Relaxed structures: amorphous In79Ga16Hf5 oxide

A learned potential made each cell by melting and quenching, and DFT then relaxed it at 0 K.

A cell of the glass, with its volume free (Ga6Hf2In32O61), relaxed in r2SCAN+rVV10:
101
Lattice="10.95 0 0 0 10.95 0 0 0 10.95" pbc="T T T"
O 7.852 6.346 0.069
In 7.489 1.673 0.228
O 3.53 1.864 0.199
O 9.495 9.166 0.177
In 4.253 6.179 0.316
In 5.299 9.662 0.494
O 8.633 3.531 0.675
In 2.188 0.351 1.017
O 0.213 1.312 1.14
O 10.638 6.283 1.123
In 1.41 5.013 1.298
In 6.99 4.709 1.445
In 8.98 7.49 1.448
O 0.955 9.383 1.519
O 3.624 9.954 1.74
O 8.501 0.831 1.848
O 6.316 2.653 1.812
O 2.729 6.682 1.78
In 10.118 10.459 1.881
O 5.525 6.027 2.027
In 4.268 2.463 2.105
In 9.822 2.402 2.401
O 3.114 4.182 2.405
O 6.093 9.843 2.48
O 0.284 3.912 2.724
O 2.493 1.431 2.904
O 8.215 6.069 2.929
O 9.064 8.958 2.917
In 1.702 8.086 2.971
Ga 4.476 9.707 3.366
In 4.128 5.922 3.481
Ga 7.551 9.725 3.592
O 10.737 0.7 3.712
O 8.604 3.415 3.754
In 1.945 3.376 3.987
In 9.904 5.159 3.992
O 0.755 6.497 3.987
O 3.826 8.053 3.998
In 6.954 2.295 4.248
O 4.9 2.495 4.151
Ga 7.295 6.555 4.509
O 7.627 0.309 4.606
In 1.794 0.357 4.636
O 6.846 8.35 4.701
O 1.519 9.153 4.811
O 3.889 10.589 4.895
O 5.759 5.669 4.95
O 3.154 4.927 5.057
O 0.396 4.318 5.323
In 9.611 0.389 5.433
O 2.281 2.231 5.71
O 8.674 6.029 5.658
Hf 1.52 6.029 5.836
Ga 3.472 8.942 5.821
O 9.227 9.38 5.972
In 4.397 2.322 6.169
O 6.529 2.435 6.354
O 0.651 0.236 6.473
O 9.589 2.139 6.483
O 3.134 7.158 6.5
In 7.21 9.091 6.622
In 4.596 5.646 6.661
In 0.251 9.041 6.657
O 0.045 6.95 6.846
In 0.42 3.13 7.013
O 5.125 9.276 7.099
O 2.407 9.349 7.404
O 1.843 4.798 7.495
Hf 9.211 6.147 7.629
In 8.051 2.05 7.78
O 7.46 10.864 7.764
O 4.587 3.893 7.857
O 3.911 1.314 7.982
O 9.868 4.329 8.118
In 2.035 0.254 8.18
O 7.892 7.914 8.34
O 5.107 6.604 8.429
O 7.446 5.284 8.523
In 5.526 0.142 8.602
O 1.43 2.258 8.648
O 10.54 9.482 8.588
In 3.835 8.278 8.656
Ga 6.101 4.092 8.982
In 1.282 5.741 9.198
O 6.566 2.311 9.286
In 8.681 9.994 9.345
In 3.291 3.049 9.43
O 10.339 6.658 9.361
Ga 6.733 6.869 9.471
O 9.105 1.261 9.592
O 4.104 10.072 9.739
O 2.192 7.551 9.814
O 1.288 10.875 10.106
In 0.023 1.916 10.154
In 0.543 8.766 10.306
O 2.828 4.881 10.42
O 6.808 10.692 10.421
In 9.554 5.061 10.527
O 0.414 4.005 10.561
O 5.465 7.776 10.61
O 5.612 4.63 10.651

A cell of the glass, with its volume free (Ga7Hf2In31O61), relaxed in r2SCAN+rVV10:
101
Lattice="11.0528 0 0 0 11.0528 0 0 0 11.0528" pbc="T T T"
O 3.526 1.827 0.1
In 6.717 2.988 0.179
O 3.406 7.339 0.164
In 7.041 9.044 0.325
O 0.059 9.311 0.322
Hf 1.654 2.513 0.71
O 10.986 3.542 0.671
In 2.017 8.821 0.737
In 4.765 0.342 0.806
In 5.054 6.119 0.875
O 8.756 8.013 0.868
O 9.221 5.335 1.272
O 9.006 10.933 1.511
O 6.055 4.437 1.646
O 6.259 1.651 1.723
O 2.233 4.439 1.749
In 0.302 5.458 1.759
O 3.41 10.039 1.872
O 6.316 7.518 1.951
O 6.245 10.211 1.999
In 10.073 9.201 2.122
O 1.055 7.523 2.258
In 8.062 6.488 2.472
Ga 7.647 0.552 2.558
O 2.066 1.797 2.582
O 4.103 6.756 2.973
O 8.405 2.34 3.148
In 4.994 8.831 3.099
In 6.452 3.171 3.317
In 2.196 10.931 3.405
O 9.366 7.797 3.505
O 0.181 10.377 3.49
In 2.617 3.619 3.629
O 10.716 4.944 3.67
In 2.179 7.283 3.966
In 10.048 3.013 4.11
O 6.962 5.287 4.091
Ga 5.078 5.676 4.141
O 8.274 10.741 4.133
O 4.602 3.844 4.318
O 2.996 9.138 4.39
O 6.004 1.485 4.557
Ga 9.994 10.819 4.782
O 2.406 5.459 4.918
O 1.11 3.071 4.986
O 5.639 9.317 5.018
O 2.794 0.799 5.2
Ga 9.713 7.854 5.293
O 10.455 1.33 5.644
In 0.398 5.085 5.672
O 4.763 6.522 5.717
O 0.441 7.247 5.693
In 6.85 10.918 5.666
Ga 1.308 1.516 6.019
O 9.593 4.043 5.985
O 8.254 7.092 6.033
O 9.931 9.515 6.046
In 5.26 2.476 6.232
In 7.713 5.127 6.194
In 3.711 10.152 6.227
In 6.185 7.846 6.603
O 7.149 3.246 6.722
In 3.419 5.495 6.933
O 5.123 0.514 7.064
O 1.774 10.09 7.134
O 7.972 0.71 7.283
In 9.077 2.393 7.359
O 7.173 9.449 7.435
O 4.044 3.584 7.456
O 1.389 4.861 7.468
In 1.235 8.139 7.493
O 4.495 8.738 7.517
O 6.435 6.028 7.684
O 1.613 1.774 7.809
In 9.144 9.953 7.979
Ga 0.956 3.379 8.446
O 2.72 6.915 8.41
O 10.666 8.63 8.616
O 10.284 0.525 8.675
O 10.21 3.488 8.745
In 6.402 0.036 8.756
In 1.232 11.016 9.033
Ga 7.171 6.153 9.334
O 9.041 6.215 9.406
In 4.128 3.017 9.478
In 4.207 8.41 9.489
O 5.834 1.837 9.708
O 2.042 3.599 9.916
O 2.493 9.613 9.894
O 8.119 10.294 9.933
O 7.409 4.52 10.113
In 2.394 5.712 10.193
O 4.364 4.951 10.272
O 6.098 7.375 10.258
O 5.359 10.049 10.341
In 10.143 7.675 10.365
Hf 9.466 4.355 10.521
In 9.672 0.643 10.745
O 0.435 6.079 10.73
O 8.691 2.459 10.831
O 0.745 0.964 10.898

A cell of the glass, with its volume free (Ga6Hf2In32O61), relaxed in r2SCAN+rVV10:
101
Lattice="11.0991 0 0 0 11.0991 0 0 0 11.0991" pbc="T T T"
In 9.423 0.99 0.031
In 5.029 0.009 0.151
O 9.949 5.414 0.244
In 6.183 3.073 0.34
O 4.13 6.389 0.428
O 4.159 3.62 0.559
O 1.604 8.327 0.895
O 6.618 8.319 0.894
O 8.291 10.527 0.917
O 10.964 10.868 0.931
O 1.731 5.166 1.069
O 10.134 2.381 1.43
In 0.258 6.525 1.356
O 5.718 1.349 1.534
In 6.111 6.302 1.464
In 9.11 4.165 1.624
O 2.435 0.833 2.145
O 7.189 3.775 2.211
In 3.519 4.658 2.213
In 2.235 9.831 2.226
O 4.457 10.074 2.162
O 10.2 7.869 2.353
In 9.619 9.834 2.397
In 0.496 1.39 2.469
In 6.205 9.036 2.921
In 4.324 1.062 3.084
O 10.247 5.183 3.107
O 4.789 6.074 3.07
O 7.281 7.015 3.266
O 0.259 10.584 3.433
O 7.913 9.973 3.589
O 4.477 3.145 3.735
O 2.246 4.727 3.857
O 2.201 8.667 3.939
In 9.294 6.902 3.952
In 6.711 2.964 4.089
O 0.335 2.214 4.45
In 2.453 6.732 4.645
O 5.906 0.905 4.665
O 8.407 1.875 4.656
In 0.347 4.421 4.725
O 5.223 8.543 4.703
In 5.954 6.455 4.923
O 3.383 0.518 4.992
O 9.962 8.641 5.005
Ga 0.088 9.95 5.14
Ga 3.586 3.86 5.276
O 6.945 4.578 5.344
In 7.766 11.054 5.346
In 3.472 9.47 5.43
O 0.592 6.345 5.533
O 4.01 5.614 5.618
Ga 9.915 2.093 5.692
O 9.863 0.101 5.924
O 8.573 6.642 5.931
O 9.822 3.952 6.034
In 1.701 1.425 6.095
O 1.937 3.548 6.234
O 1.366 10.401 6.397
Hf 4.964 0.948 6.481
O 2.709 7.837 6.548
O 4.603 2.893 6.577
Ga 8.314 4.913 6.58
Ga 9.033 8.29 6.605
O 7.628 9.453 6.733
O 5.937 6.826 7.038
O 4.503 10.098 7.234
O 6.822 0.968 7.286
O 11.03 1.96 7.326
In 3.89 6.373 7.583
In 0.853 7.247 7.567
O 3.129 1.083 7.679
O 10.392 8.711 7.764
In 6.049 8.791 7.908
In 10.413 10.954 7.935
In 0.735 3.966 8.04
O 10.648 5.676 8.223
O 7.982 4.904 8.377
O 2.129 5.759 8.52
In 2.612 10.332 8.528
In 3.898 2.765 8.695
O 4.584 4.724 8.922
Ga 7.105 0.907 9.125
In 6.29 5.889 9.137
O 4.751 7.642 9.138
O 7.609 7.628 9.207
O 1.795 8.44 9.184
O 0.773 11.02 9.344
O 8.861 10.978 9.343
O 2.024 3.211 9.489
In 9.238 6.225 9.598
O 5.335 1.657 9.745
O 6.387 10.258 9.732
O 7.837 2.136 10.397
In 2.896 4.926 10.423
In 0.375 9.371 10.541
O 3.4 10.163 10.515
O 9.756 8.217 10.631
Hf 7.889 9.126 10.641
In 3.382 8.07 10.662
O 6.924 5.157 11.037

A cell of the glass, with its volume free (Ga7Hf2In31O61), relaxed in r2SCAN+rVV10:
101
Lattice="11.0036 0 0 0 11.0036 0 0 0 11.0036" pbc="T T T"
O 3.373 4.273 0.037
O 10.865 0.398 0.08
In 1.234 7.901 0.102
O 8.157 0.543 0.166
O 8.135 3.439 0.21
O 7.451 8.799 0.288
In 9.343 9.835 0.291
In 4.045 9.706 0.406
O 2.043 9.778 0.358
O 0.393 2.995 0.466
O 5.36 2.286 0.677
O 4.371 7.707 0.923
O 10.072 5.696 0.969
O 10.594 8.562 1.215
O 1.822 6.318 1.294
In 6.404 7.37 1.319
In 6.539 0.74 1.414
In 4.079 3.504 1.827
In 8.496 4.45 1.91
O 5.101 10.404 2.031
In 0.588 1.726 2.188
In 0.664 4.864 2.295
O 4.733 5.381 2.548
O 7.701 6.289 2.536
O 2.212 0.532 2.703
O 10.083 3.217 2.68
In 3.274 6.876 2.715
In 9.67 7.38 2.653
O 2.114 3.36 2.888
O 7.435 0.997 3.297
O 3 8.824 3.313
O 8.418 8.943 3.285
O 4.828 2.507 3.501
O 5.653 7.931 3.483
Ga 4.68 9.529 3.599
In 1.212 9.889 3.609
O 10.655 0.393 3.682
O 7.438 3.848 3.77
O 10.173 5.608 3.859
O 0.089 8.258 3.947
O 1.91 5.913 4.015
In 6.06 5.448 4.12
In 3.366 1.204 4.27
Ga 6.487 2.242 4.25
Ga 7.214 8.257 4.501
In 8.756 10.743 4.478
In 9.482 3.569 4.659
O 4.841 10.88 4.823
In 2.35 4.222 5.078
In 0.373 6.788 5.323
O 0.408 2.989 5.404
O 6.994 6.723 5.514
O 7.217 9.74 5.534
O 1.907 10.826 5.548
O 4.491 5.192 5.571
O 8.923 1.617 5.68
In 0.114 0.962 5.944
O 3.254 2.534 5.889
O 6.311 2.559 6.064
O 3.997 8.604 6.338
O 10.083 10.219 6.315
O 8.994 4.196 6.588
O 1.139 5.237 6.62
O 9.778 7.352 6.72
In 5.521 10.136 6.726
O 1.311 8.094 6.867
Ga 2.502 9.605 6.968
In 8.249 6.077 7.143
In 5.041 6.937 7.069
In 4.971 3.877 7.191
Ga 2.775 1.589 7.438
Hf 7.783 1.949 7.392
In 10.845 3.688 7.511
O 3.699 0.012 7.656
O 6.395 5.385 7.82
Hf 10.48 8.95 7.789
O 6.961 0.251 7.898
O 1.001 1.874 7.859
O 6.145 8.46 8.018
O 3.792 5.639 8.234
In 1.804 6.463 8.214
O 3.641 2.863 8.502
O 1.147 10.049 8.485
O 9.36 2.401 8.595
O 6.365 2.821 8.736
O 8.801 5.547 9.14
O 9.18 9.53 9.182
O 0.649 4.701 9.25
O 0.052 7.339 9.409
In 7.068 9.673 9.386
In 7.096 4.516 9.74
O 2.78 7.588 9.697
In 4.829 1.645 9.773
In 1.938 3.197 10.052
Ga 10.291 5.776 10.12
Ga 1.388 10.97 10.085
O 2.69 1.247 10.298
O 5.417 10.722 10.264
In 4.075 6.118 10.385
In 9.582 2.051 10.628
O 6.063 5.832 10.888

A cell of the glass, with its volume free (Ga6Hf2In32O61), relaxed in r2SCAN+rVV10:
101
Lattice="10.8976 0 0 0 10.8976 0 0 0 10.8976" pbc="T T T"
O 8.221 3.079 0.144
In 4.428 3.96 0.359
O 9.565 5.635 0.438
In 7.169 1.238 0.566
O 5.282 0.098 0.658
In 10.346 3.698 0.762
O 10.593 8.938 0.821
O 7.884 7.74 0.958
O 0.022 1.05 1.055
O 6.089 5.281 1.104
O 8.135 10.445 1.238
O 2.632 8.332 1.3
O 3.558 5.618 1.488
O 2.567 10.804 1.523
O 5.309 8.064 1.634
O 3.589 2.809 1.813
In 9.843 7.021 1.941
In 7.549 4.07 2.107
Hf 4.36 9.935 2.137
In 1.832 1.708 2.184
In 9.941 10.428 2.288
O 0.917 3.626 2.359
O 6.712 1.999 2.496
O 9.273 2.962 2.502
Ga 5.126 6.179 2.602
Ga 7.137 8.506 2.556
O 0.841 6.825 3.003
Ga 1.748 8.438 3.006
In 2.222 5.103 3.074
O 8.822 5.571 3.146
O 8.943 8.514 3.238
O 6.283 9.991 3.238
In 4.829 2.508 3.414
O 4.283 0.5 3.599
O 5.968 4.614 3.65
O 6.325 7.266 3.786
O 0.464 9.652 3.764
O 3.328 8.949 3.895
O 3.826 6.185 4.013
O 9.123 0.414 4.074
In 10.075 3.91 4.103
Hf 7.135 0.668 4.168
O 1.675 1.364 4.328
O 3.371 3.503 4.628
O 1.051 4.641 4.898
In 7.621 5.963 4.855
O 6.185 2.3 5.03
In 9.844 8.576 5.111
In 4.667 7.644 5.248
In 0.002 0.472 5.321
In 3.28 10.618 5.29
Ga 1.786 2.897 5.499
In 4.883 4.569 5.562
O 8.808 4.48 5.657
O 10.646 2.496 5.767
O 6.993 0.064 6.09
O 8.444 7.464 6.056
O 0.579 7.849 6.203
In 1.437 6.047 6.366
O 6.031 6.32 6.404
O 3.449 6.039 6.619
O 4.379 9.146 6.551
O 1.551 10.509 6.601
O 3.908 1.09 6.689
O 9.776 10.122 6.713
In 5.802 1.793 7.022
O 1.876 2.761 7.336
In 9.757 3.641 7.323
O 5.441 3.819 7.485
In 8.143 0.17 7.762
O 8.053 2.337 7.837
O 0.545 5.072 7.929
In 0.422 9.076 7.904
In 7.891 6.947 7.952
In 2.401 0.865 8.127
In 4.759 5.806 8.209
O 8.889 5.112 8.548
In 5.027 9.348 8.505
O 5.925 0.424 8.729
O 9.616 7.98 8.899
O 6.985 8.596 9.12
In 1.824 3.772 9.168
In 7.3 3.773 9.265
O 6.555 5.772 9.271
O 0.727 10.774 9.274
O 1.392 7.887 9.474
O 3.437 10.358 9.472
O 3.557 4.929 9.637
In 10.583 6.198 9.566
O 4.419 7.524 9.573
O 8.874 0.233 9.689
O 10.778 2.821 9.661
O 2.986 2.068 9.872
Ga 4.547 0.996 10.082
Ga 10.479 1.073 10.134
O 5.727 2.576 10.348
In 8.74 9.146 10.501
O 1.172 5.147 10.693
In 2.707 6.696 10.737
In 6.171 7.163 10.789
In 1.691 9.659 10.834

A cell of the glass, with its volume free (Ga6Hf2In32O61), relaxed in r2SCAN+rVV10:
101
Lattice="10.8792 0 0 0 10.8792 0 0 0 10.8792" pbc="T T T"
In 2.67 0.439 0.146
O 7.549 0.725 0.056
O 8.815 8.571 0.12
O 7.439 3.541 0.276
O 4.75 0.39 0.443
O 0.844 5.215 0.468
O 0.773 8.049 0.674
Ga 10.476 6.583 0.801
In 4.911 7.425 0.855
O 2.157 2.399 0.957
O 3.677 5.71 0.969
In 8.695 2.01 1.303
In 8.066 9.972 1.481
O 9.882 0.175 1.617
In 7.726 5.239 1.582
O 6.306 8.895 1.612
In 0.571 3.641 1.71
O 4.873 2.887 1.912
O 2.614 10.641 2.176
In 4.867 10.309 2.305
O 6.088 6.173 2.444
O 9.517 6.259 2.421
O 3.989 8.245 2.602
O 7.153 0.786 2.681
O 10.197 2.496 2.782
In 4.191 5.073 2.835
In 2.944 1.976 2.907
O 7.765 3.524 2.918
O 2.26 4.067 3.159
Ga 10.723 0.516 3.311
Hf 2.16 8.814 3.255
Hf 6.096 2.447 3.526
O 8.325 8.999 3.525
In 6.449 7.901 3.583
O 0.286 9.595 3.577
O 1.202 7.064 3.677
O 4.519 1 3.864
In 10.037 7.783 3.856
O 1.361 1.373 4.159
O 5.15 3.987 4.315
O 5.724 9.737 4.328
In 9.153 3.172 4.533
In 7.564 10.779 4.633
O 9.498 0.922 4.779
In 1.735 5.345 4.824
O 3.792 6.245 4.814
O 2.967 9.307 5.01
O 0.089 3.902 5.235
O 6.862 1.816 5.336
O 6.92 7.009 5.402
Ga 4.323 10.629 5.396
Ga 1.252 2.426 5.689
O 7.881 4.294 5.748
In 5.571 5.389 5.749
O 9.913 7.132 5.836
O 3.268 0.992 6.359
O 2.42 3.715 6.37
In 3.502 7.739 6.422
O 1.649 6.553 6.639
O 0.527 9.498 6.59
O 7.892 10.187 6.634
In 9.871 10.844 6.668
In 8.748 5.761 6.922
O 4.981 9.578 6.869
O 0.558 1.365 7.098
Ga 0.251 7.757 7.093
In 6.751 8.398 7.062
In 7.047 2.875 7.213
O 5.135 3.904 7.185
O 5.148 6.794 7.417
In 2.01 10.63 7.582
In 3.817 2.422 7.901
In 1.392 4.796 7.912
O 10.243 4.869 8.133
O 8.293 7.428 8.108
O 2.809 8.757 8.146
O 8.809 2.22 8.302
O 7.345 4.748 8.364
O 6.015 1.532 8.568
O 9.657 10.656 8.794
In 7.647 0.247 8.888
In 5.327 5.294 8.921
O 0.246 7.73 8.938
O 3.419 0.605 8.994
In 4.64 9.78 9.049
O 1.802 3.041 9.054
O 2.906 5.729 9.142
In 10.851 1.778 9.154
O 6.637 9.226 9.162
In 8.903 4.108 9.607
O 4.532 3.505 9.802
O 1.048 0.015 9.851
In 2.156 7.549 9.867
Ga 7.792 7.483 9.876
In 10.546 9.379 10.213
O 6.241 6.559 10.375
O 3.691 8.74 10.641
In 2.761 4.207 10.688
O 8.916 5.965 10.742
In 5.792 2.145 10.817
O 10.168 2.855 10.837
